Relaxed surfaces of Ba4Bi2O (I4/mmm)

Miller indices refer to the conventional cell with roughly a = 5.3 Å, c = 18.4 Å. A slab's termination, or an adsorbate's site, needn't be the most stable one. Unless it was free, the lattice is the bulk crystal's, which may come from another functional.

A (110) slab (32 Ba, 16 Bi and 8 O atoms), relaxed in r2SCAN+rVV10 with the first 24 atoms held:
56
Lattice="9.9711 0 0 -4.3625 13.8651 0 0 0 30.7565" pbc="T T F"
O 0 0 13.509
Ba 7.068 1.175 13.509
Bi 3.775 2.506 13.509
Bi -0.971 4.426 13.509
Ba 5.708 5.758 13.509
O 2.804 6.933 13.509
Ba -0.099 8.107 13.509
Bi 6.579 9.439 13.509
Bi 1.834 11.359 13.509
Ba -1.459 12.691 13.509
Ba 0.701 1.733 15.378
Ba 2.103 5.199 15.378
Ba 3.505 8.666 15.378
Ba 4.908 12.132 15.378
Bi 7.598 0.96 17.248
Ba 4.306 2.292 17.248
O 1.402 3.466 17.248
Ba 8.47 4.641 17.248
Bi 5.177 5.973 17.248
Bi 0.432 7.892 17.248
Ba -2.861 9.224 17.248
O 4.206 10.399 17.248
Ba 1.303 11.573 17.248
Bi -1.99 12.905 17.248
Ba 2.218 5.246 8.132
Ba 5.022 12.179 8.132
Bi 7.512 0.795 9.789
O 1.866 3.538 9.757
Bi 5.17 5.867 9.826
Bi 0.345 7.728 9.789
O 4.671 10.471 9.757
Bi -1.997 12.8 9.826
Ba 4.209 2.242 9.958
Ba 8.294 4.593 9.996
Ba 7.014 9.175 9.958
Ba 1.128 11.525 9.996
Ba 0.689 1.695 11.302
Ba 3.493 8.627 11.302
Ba 2.1 5.186 11.785
Ba 4.905 12.118 11.785
Ba 0.698 1.72 18.971
Ba 3.503 8.652 18.971
Ba 2.091 5.161 19.455
Ba 4.896 12.094 19.455
Ba 6.892 1.126 20.761
Ba 5.611 5.709 20.799
Ba -0.275 8.059 20.761
Ba -1.555 12.641 20.799
Bi 3.768 2.401 20.93
Bi 6.572 9.334 20.93
O 0.464 0.072 21
Bi -1.057 4.262 20.968
O 3.269 7.005 21
Bi 1.747 11.194 20.968
Ba 0.816 1.78 22.625
Ba 3.62 8.712 22.625

A (001) slab (12 Ba, 6 Bi and 3 O atoms), relaxed in r2SCAN+rVV10 with the first 7 atoms held:
21
Lattice="5.2879 0 0 0 5.2879 0 0 0 40.5512" pbc="T T F"
Ba 2.644 2.644 17.144
Bi 0 0 17.716
Ba 2.644 0 20.276
Ba 0 2.644 20.276
O 2.644 2.644 20.276
Bi 0 0 22.835
Ba 2.644 2.644 23.408
Ba 0 0 7.91
Bi 2.644 2.644 8.387
O 0 0 10.527
Ba 2.644 0 10.872
Ba 0 2.644 10.872
Bi 2.644 2.644 13.565
Ba 0 0 14.22
Ba 0 0 26.331
Bi 2.644 2.644 26.986
Ba 2.644 0 29.679
Ba 0 2.644 29.679
O 0 0 30.024
Bi 2.644 2.644 32.164
Ba 0 0 32.641
